Relaxed structures: AgNb on amorphous HfSiO4

The learned potential PET-MAD made the oxide and the electrode by melting and quenching. DFT then relaxed the atoms toward forces of 0.1 eV/Å.

A periodic stack of oxide and electrode (Ag35Hf19Nb34O76Si19), relaxed in r2SCAN:
183
Lattice="10.5 0 0 0 10.5 0 0 0 26.8298" pbc="T T T"
Si 3.505 3.91 0.131
O 7.094 5.134 0.144
Si 6.242 6.532 0.142
O 3.075 8.156 0.147
Si 6.7 3.559 0.228
O 3.038 5.475 0.306
Si 2.665 9.723 0.293
O 7.191 7.738 0.595
O 10.365 5.73 0.781
O 6.515 0.055 0.918
Si 10.143 9.985 0.974
O 3.781 0.066 1.081
Si 3.47 6.852 1.082
O 1.3 10.003 1.241
O 5.063 6.584 1.276
O 3.11 3.169 1.523
O 7.291 2.981 1.617
O 9.43 8.78 1.74
O 9.787 0.816 1.834
Si 5.165 0.172 1.898
Hf 7.498 8.879 2.144
O 0.131 2.995 2.312
O 2.739 7.169 2.463
Hf 0.105 4.958 2.561
O 5.395 9.237 2.693
Hf 8.653 2.294 2.826
O 5.037 1.336 2.961
Hf 0.992 1.046 3.087
Si 3.05 3.553 3.077
O 7.78 0.218 3.342
O 2.029 4.787 3.266
O 8.974 4.247 3.697
O 2.519 2.173 3.807
O 7.22 7.692 3.767
O 4.408 3.808 3.91
O 0.288 6.482 3.964
O 1.257 10.03 4.201
O 4.671 6.582 4.375
Hf 2.509 6.726 4.412
O 10.07 1.584 4.451
O 7.439 2.339 4.639
Hf 5.174 8.524 4.587
Si 7.289 0.693 4.815
Hf 4.414 1.737 4.919
O 3.295 8.562 5.056
O 5.809 0.146 5.184
Si 7.469 7.159 5.311
O 7.085 5.559 5.517
Si 10.344 6.737 5.525
Hf 8.53 4.052 5.639
Hf 4.835 4.94 5.668
O 8.973 7.573 5.692
O 2.927 5.323 5.794
O 8.348 0.259 5.963
O 3.201 0.649 5.994
Si 9.711 1.187 6.034
O 1.139 7.594 5.973
O 10.012 5.268 6.13
O 6.385 8.041 6.106
Hf 1.89 9.7 6.065
O 5.09 3.042 6.228
O 0.36 0.331 6.71
O 9.349 2.6 6.715
Ag 1.103 4.061 8.071
Ag 3.237 6.033 8.117
Ag 5.285 7.981 8.34
Ag 7.348 10.14 8.273
Ag 3.827 3.045 8.73
Ag 5.852 5.095 8.738
Ag 1.785 0.915 8.792
Ag 7.936 7.124 8.999
Ag 10.097 9.183 8.975
Ag 2.287 8.45 9.335
Ag 4.406 10.431 9.401
Ag 0.041 6.23 9.534
Ag 8.41 4.09 9.585
Ag 6.33 1.896 9.797
Ag 8.849 0.777 10.481
Nb 0.558 2.943 10.603
Nb 2.411 4.894 10.619
Ag 6.686 9.156 10.649
Nb 4.366 6.754 10.737
Nb 3.095 1.871 11.257
Nb 1.05 10.448 11.34
Nb 6.901 5.845 11.435
Ag 9.302 8.077 11.396
Nb 4.989 3.838 11.453
Nb 1.457 6.996 12.049
Nb 3.391 9.141 11.995
Nb 7.825 2.925 12.249
Nb 9.823 5.031 12.198
Ag 5.683 0.587 12.49
Nb 10.456 1.889 12.973
Nb 6.073 7.999 13.041
Nb 1.994 3.98 13.118
Nb 3.984 6.061 13.296
Nb 8.553 10.106 13.281
Ag 2.539 0.951 13.794
Nb 6.682 4.894 13.949
Nb 8.741 7.075 13.941
Nb 1.093 8.93 13.917
Nb 4.732 2.862 14.025
Nb 7.558 1.784 14.649
Nb 9.529 3.916 14.585
Nb 4.179 9.305 14.573
Nb 0.751 6.039 14.823
Nb 6.942 9.431 15.274
Nb 1.671 2.957 15.466
Nb 10.174 0.842 15.566
Nb 3.691 4.86 15.641
Nb 5.846 6.79 15.753
Nb 9.581 8.728 15.814
Nb 2.443 7.482 16.157
Nb 6.294 3.738 16.29
Ag 4.937 1.1 16.377
Nb 2.005 10.121 16.365
Ag 8.523 5.806 16.492
Nb 4.592 8.743 17.144
Ag 9.103 3.093 17.345
Ag 7.806 0.578 17.408
Ag 1.279 4.87 17.518
Ag 7.574 8.156 17.924
Ag 1.111 1.963 17.977
Ag 3.687 3.21 17.961
Ag 10.392 7.176 18.07
Ag 3.826 6.114 18.281
Ag 6.479 5.549 18.441
Ag 10.248 10.01 18.373
Ag 3.438 0.481 18.814
Ag 6.227 2.446 18.858
Ag 2.206 8.466 18.886
Ag 6.023 10.051 19.254
O 9.419 3.956 20.024
O 9.241 6.656 20.374
O 10 0.709 20.613
O 2.143 1.857 20.652
Hf 0.199 2.556 20.676
O 7.029 5.081 20.802
Si 8.643 5.138 20.767
O 7.542 0.23 21.513
O 3.815 3.758 21.556
O 6.063 2.42 21.718
Si 9.052 0.664 21.923
Si 2.748 2.648 21.922
Si 9.782 6.856 21.93
Hf 5.649 4.364 22.095
O 0.856 7.108 22.086
O 9.147 2.293 22.33
O 1.29 3.426 22.35
O 9.282 5.304 22.317
Si 6.363 0.989 22.355
O 5.095 0.024 22.509
O 8.917 7.928 22.752
O 9.639 10.331 23.136
O 4.529 5.708 23.222
O 3.017 1.776 23.284
O 6.47 7.44 23.295
O 1.865 9.518 23.321
O 6.907 4.225 23.636
Hf 1.912 7.453 23.712
O 7.123 1.308 23.816
Hf 3.656 10.388 23.864
Si 5.103 6.975 24.013
Si 7.872 7.861 23.999
O 3.906 8.114 23.959
Hf 8.333 3.096 24.103
Hf 1.225 3.451 24.417
O 1.393 5.625 24.553
Hf 0.392 10.252 24.615
O 0.288 1.752 24.679
O 7.574 9.234 24.8
O 9.838 4.193 24.986
O 8.472 6.769 25.035
O 0.539 7.998 25.053
O 5.019 0.141 25.313
Hf 6.857 0.334 25.637
O 5.464 6.716 25.573
Hf 10.213 6.135 25.681
O 2.317 10.338 25.682
O 2.659 3.309 25.754
O 7.414 2.545 25.955
O 9.711 10.183 26.291
O 5.091 3.557 26.808

A periodic stack of oxide and electrode (Ag35Hf19Nb34O76Si19), relaxed in r2SCAN:
183
Lattice="10.5 0 0 0 10.5 0 0 0 26.7468" pbc="T T T"
O 4.877 0.094 0.042
Hf 6.535 3.399 0.028
O 6.611 6.831 0.169
O 9.863 8.541 0.219
O 10.084 0.989 0.486
O 7.183 9.361 0.469
Si 6.312 0.195 0.799
O 2.651 8.938 0.827
O 5.025 4.801 0.865
Hf 3.227 0.546 1.228
Si 6.706 7.995 1.305
O 10.004 6.302 1.365
O 2.958 6.519 1.358
O 3.829 2.37 1.534
O 1.245 4.037 1.539
O 7.439 4.022 1.731
Hf 3.157 4.268 1.759
O 5.259 8.278 1.929
Si 10.363 1.081 2.101
O 6.25 0.546 2.334
O 7.871 7.769 2.359
O 1.494 0.874 2.46
Hf 10.088 4.453 2.53
Hf 9.723 8.289 2.573
O 9.653 10.229 2.642
O 9.841 2.474 2.703
Hf 3.359 7.968 2.728
O 3.663 10.046 3.037
Si 6.954 4.479 3.233
O 6.089 5.871 3.193
O 1.375 8.216 3.311
O 3.332 4.341 3.673
O 6.217 3.28 3.989
O 8.378 4.853 4.003
O 0.558 5.333 3.972
Hf 5.795 10.175 4.101
O 4.075 7.09 4.318
Hf 2.487 0.641 4.432
Si 5.684 6.817 4.497
O 9.731 8.215 4.565
O 6.273 8.328 4.608
O 2.071 2.438 4.935
Si 0.804 8.4 4.883
O 4.379 0.772 5.114
O 6.974 0.696 5.162
Si 3.013 3.756 5.164
O 1.398 9.814 5.394
Si 0.851 5.619 5.55
Hf 5.971 2.334 5.731
O 6.281 5.962 5.728
O 1.306 7.179 5.803
O 4.316 3.435 6.022
O 2.133 4.791 6.044
Hf 8.071 5.108 6.108
O 10.032 5.262 6.38
O 7.527 3.34 6.513
Ag 7.61 7.767 7.305
Ag 9.614 9.684 7.967
Ag 2.523 7.671 8.192
Ag 8.776 2.039 8.277
Ag 4.309 5.273 8.286
Ag 6.895 10.406 8.325
Ag 1.808 10.447 8.512
Ag 5.992 2.748 8.747
Ag 0.932 2.864 8.927
Ag 9.828 6.122 8.85
Ag 5.256 8.049 8.878
Ag 6.97 5.688 9.289
Ag 4.434 0.506 9.43
Ag 8.074 8.2 9.904
Ag 3.53 3.203 10.016
Nb 1.987 5.698 10.212
Nb 0.566 8.49 10.288
Nb 10.152 0.668 10.362
Ag 8.862 3.855 10.451
Ag 7.315 1.264 10.781
Nb 3.113 8.685 10.893
Nb 4.446 6.103 11.088
Nb 2.108 0.963 11.273
Ag 6.254 3.822 11.341
Nb 5.591 9.262 11.507
Nb 0.834 3.805 11.7
Nb 9.743 6.573 11.804
Nb 8.506 9.591 12.205
Nb 4.707 1.469 12.328
Nb 6.901 6.788 12.313
Nb 9.829 1.871 12.741
Nb 3.28 4.128 12.691
Nb 1.754 6.782 12.672
Nb 0.624 9.577 12.96
Nb 8.456 4.561 13.536
Nb 4.406 7.277 13.567
Nb 3.353 9.852 13.585
Nb 7.212 1.724 13.666
Nb 5.617 4.442 13.873
Nb 1.889 2.001 13.966
Nb 6.481 9.425 14.087
Nb 9.133 7.546 14.191
Nb 0.468 4.845 14.352
Nb 9.375 10.363 14.992
Nb 4.709 1.538 15.056
Nb 1.644 8.025 15.132
Ag 3.145 5.304 15.255
Nb 6.482 6.51 15.316
Nb 9.765 2.558 15.391
Nb 1.838 0.156 15.831
Nb 4.643 9.153 15.921
Ag 7.138 3.453 16.035
Ag 9.065 5.634 16.346
Nb 7.094 0.482 16.44
Nb 7.642 8.356 16.604
Ag 1.946 2.989 16.714
Ag 4.63 3.729 17.058
Ag 1.268 6.051 17.267
Ag 4.339 6.637 17.349
Ag 10.422 8.721 17.294
Ag 3.978 0.932 17.713
Ag 10.349 1.033 17.781
Ag 2.612 8.761 17.949
Ag 10.162 3.859 18.102
Ag 6.793 5.42 18.052
Ag 7.902 2.294 18.542
Ag 5.705 9.034 18.535
Ag 9.01 6.938 18.836
Ag 8.373 9.87 18.964
O 2.888 2.693 20.218
O 5.571 3.548 20.228
O 4.885 0.923 20.317
O 3.965 8.89 20.406
Si 4.441 2.458 20.522
O 8.171 2.915 21.076
O 2.75 6.438 21.226
O 5.423 6.912 21.347
Si 3.923 7.548 21.26
O 0.243 2.108 21.609
Hf 6.58 3.542 21.938
Hf 4.465 10.261 21.877
Hf 2.062 2.302 21.966
O 8.844 10.332 22.165
O 4.455 2.449 22.291
O 2.481 0.316 22.394
Hf 9.037 1.765 22.427
O 7.39 5.484 22.546
O 6.324 9.75 22.519
Si 2.075 5.795 22.571
O 2.309 4.207 22.69
O 0.55 6.252 22.722
Si 5.956 6.256 22.729
O 3.702 8.316 22.746
O 5.098 4.863 22.821
O 8.312 7.841 23.021
Si 7.842 9.373 22.984
O 6.985 2.025 23.245
Hf 9.236 6.093 23.448
O 9.36 3.978 23.594
O 3.037 6.166 23.875
O 4.42 0.098 24.017
O 5.541 7.214 23.982
O 2.334 2.207 24.148
Hf 4.053 3.807 24.189
Si 3.912 7.527 24.243
Hf 2.365 10.494 24.423
Hf 6.124 0.816 24.617
O 9.347 1.613 24.556
O 7.784 9.937 24.577
O 0.496 9.952 24.711
Si 9.45 3.177 25.011
O 2.967 8.592 25.093
O 5.205 2.508 25.205
O 5.74 4.889 25.319
O 9.427 6.385 25.365
Si 1.868 2.709 25.683
O 0.401 3.337 25.71
Hf 9.469 10.268 25.848
O 8.254 3.681 25.942
O 2.934 3.894 25.943
O 4.109 6.885 25.984
O 1.306 6.921 26.178
O 2.167 1.191 26.281
Si 5.359 5.929 26.496
O 7.046 1.338 26.593
Si 10.25 6.969 26.632
Si 2.688 7.548 26.731

A periodic stack of oxide and electrode (Ag35Hf19Nb34O76Si19), relaxed in r2SCAN:
183
Lattice="10.5 0 0 0 10.5 0 0 0 27.3901" pbc="T T T"
Hf 1.484 8.902 0.102
O 3.617 9.58 0.097
Si 8.582 8.565 0.304
O 1.755 3 0.492
O 5.34 7.355 0.519
O 8.294 10.152 0.589
Hf 7.285 3.854 0.659
O 1.13 0.17 0.766
O 4.126 1.467 1.114
Hf 10.351 4.128 1.062
O 2.487 7.396 1.338
O 6.884 1.786 1.59
O 8.216 7.674 1.589
Si 7.334 0.194 1.772
Hf 1.971 1.528 1.842
Hf 4.458 8.549 1.783
O 8.528 4.783 1.936
O 6.007 9.78 1.925
O 5.635 4.201 2.081
O 0.273 6.031 2.14
O 0.183 2.577 2.411
Si 1.499 6.992 2.587
O 3.086 9.952 2.684
Hf 5.172 2.29 2.78
O 0.91 8.52 2.869
O 8.276 0.105 3.143
Hf 8.88 6.568 3.063
O 3.191 2.489 3.326
O 4.393 7.284 3.4
Hf 5.424 5.515 3.737
Si 1.828 9.64 3.657
O 1.2 0.658 3.763
O 2.028 6.319 3.993
O 7.107 6.297 3.975
O 5.513 0.873 4.066
Hf 9.819 1.788 4.126
O 9.122 8.226 4.163
O 8.107 2.7 4.305
Si 8.506 9.642 4.51
O 5.676 3.6 4.574
O 9.714 5.524 4.771
O 2.219 9.069 5.074
Hf 2.459 2.231 5.187
O 0.517 2.887 5.25
O 9.457 0.174 5.315
O 7.094 9.349 5.297
Si 7.006 3.1 5.41
Hf 3.364 7.476 5.398
O 2.82 4.03 5.708
Hf 1.161 5.137 5.695
O 5.068 6.225 5.682
Hf 5.431 0.237 5.887
O 4.739 8.793 6.109
O 3.66 1.066 6.213
Si 8.912 5.397 6.225
O 7.685 4.308 6.265
Hf 6.486 7.59 6.254
O 6.581 1.876 6.377
O 2.125 6.576 6.631
O 8.237 6.782 6.662
O 10.201 4.948 7.104
Ag 10.145 10.498 8.002
Ag 2.301 0.967 8.212
Ag 7.731 1.234 8.354
Ag 10.274 2.807 8.424
Ag 4.96 2.528 8.543
Ag 6.511 9.219 8.582
Ag 2.409 3.718 8.831
Ag 7.706 4.03 8.998
Ag 4.914 5.499 9.116
Ag 2.295 6.529 9.075
Ag 7.409 6.797 9.615
Ag 0.946 8.867 9.818
Ag 3.517 9.867 10.102
Ag 6.045 0.684 10.529
Ag 10.172 6.557 10.47
Nb 0.74 1.037 10.572
Nb 8.681 9.707 10.645
Nb 8.727 1.92 10.872
Ag 3.423 2.035 10.947
Ag 5.899 3.375 10.958
Nb 0.411 3.677 11.199
Nb 5.676 8.428 11.204
Nb 2.901 4.874 11.391
Ag 8.293 4.733 11.7
Nb 2.715 7.601 11.839
Nb 5.409 5.87 11.999
Nb 7.983 7.331 12.485
Nb 10.312 8.758 12.691
Nb 2.193 10.197 12.897
Ag 4.738 0.67 12.969
Nb 0.75 5.834 12.966
Nb 7.486 10.2 12.959
Nb 9.995 1.138 13.074
Nb 2.021 2.836 13.338
Nb 7.309 2.561 13.389
Nb 4.771 3.393 13.604
Nb 5.159 8.251 13.689
Nb 9.541 3.739 14.178
Nb 3.583 5.642 14.18
Nb 6.876 5.577 14.444
Nb 2.034 7.831 14.675
Nb 7.852 8.398 15.113
Nb 9.73 6.703 15.212
Nb 0.06 9.703 15.199
Nb 5.914 0.225 15.385
Nb 3.186 10.288 15.433
Nb 1.209 4.625 15.474
Nb 0.78 1.782 15.591
Nb 8.506 0.923 15.761
Nb 6.66 2.909 15.946
Nb 3.611 2.647 15.986
Nb 5.044 7.626 16.167
Nb 5.019 4.914 16.488
Ag 9.073 3.937 16.942
Ag 7.537 6.35 17.236
Ag 2.721 6.195 17.355
Ag 1.608 8.718 17.469
Ag 9.346 8.521 17.649
Ag 6.819 9.441 17.812
Ag 0.055 6.084 17.919
Ag 10.422 0.522 18.038
Ag 5.271 1.349 18.046
Ag 1.052 3.319 18.053
Ag 2.583 0.936 18.164
Ag 8.006 1.651 18.436
Ag 4.149 9.151 18.416
Ag 3.752 3.724 18.717
Ag 6.631 4.088 18.676
Ag 5.145 6.546 18.876
O 0.236 4.339 20.397
O 8.562 6.266 20.693
O 7.309 9.142 20.701
O 8.217 3.637 20.829
O 2.761 3.066 20.892
Si 9.286 4.852 21.026
O 5.175 0.291 21.388
Si 1.504 3.974 21.408
O 7.636 1.212 21.567
O 5.768 3.123 21.574
Si 6.73 10.351 21.608
Hf 4.248 2.003 21.906
Si 7.331 2.775 21.878
O 2.027 5.415 21.924
Hf 7.625 7.565 21.914
O 0.884 3.099 22.637
O 9.603 4.925 22.59
O 5.947 6.821 22.645
O 1.892 7.95 22.747
O 6.988 9.622 23.096
Si 2.036 6.407 23.195
O 2.091 0.913 23.312
O 7.673 3.138 23.42
O 8.934 7.318 23.382
O 3.361 3.085 23.557
O 5.311 1.486 23.788
Si 1.828 2.457 23.764
Si 9.624 5.92 23.845
O 3.536 6.223 23.863
Hf 2.318 9.497 23.866
Si 5.155 6.294 23.959
O 5.782 4.757 24.227
O 0.734 6.071 24.174
O 4.206 9.313 24.152
Hf 5.786 10.254 24.592
Si 7.304 4.115 24.668
O 8.545 5.154 24.863
O 1.321 2.852 25.231
Hf 4.637 2.973 25.196
O 5.591 7.122 25.274
O 1.614 9.094 25.555
O 6.649 3.179 25.871
O 3.68 1.398 25.976
O 3.406 4.184 26.145
O 5.808 0.196 26.546
Si 1.858 3.822 26.462
O 7.551 8.088 26.511
Si 6.355 6.986 26.727
O 0.801 4.967 26.849
O 6.884 5.497 27.006
Si 4.332 0.508 27.173
O 10.123 8.329 27.324
O 9.017 3.235 27.381
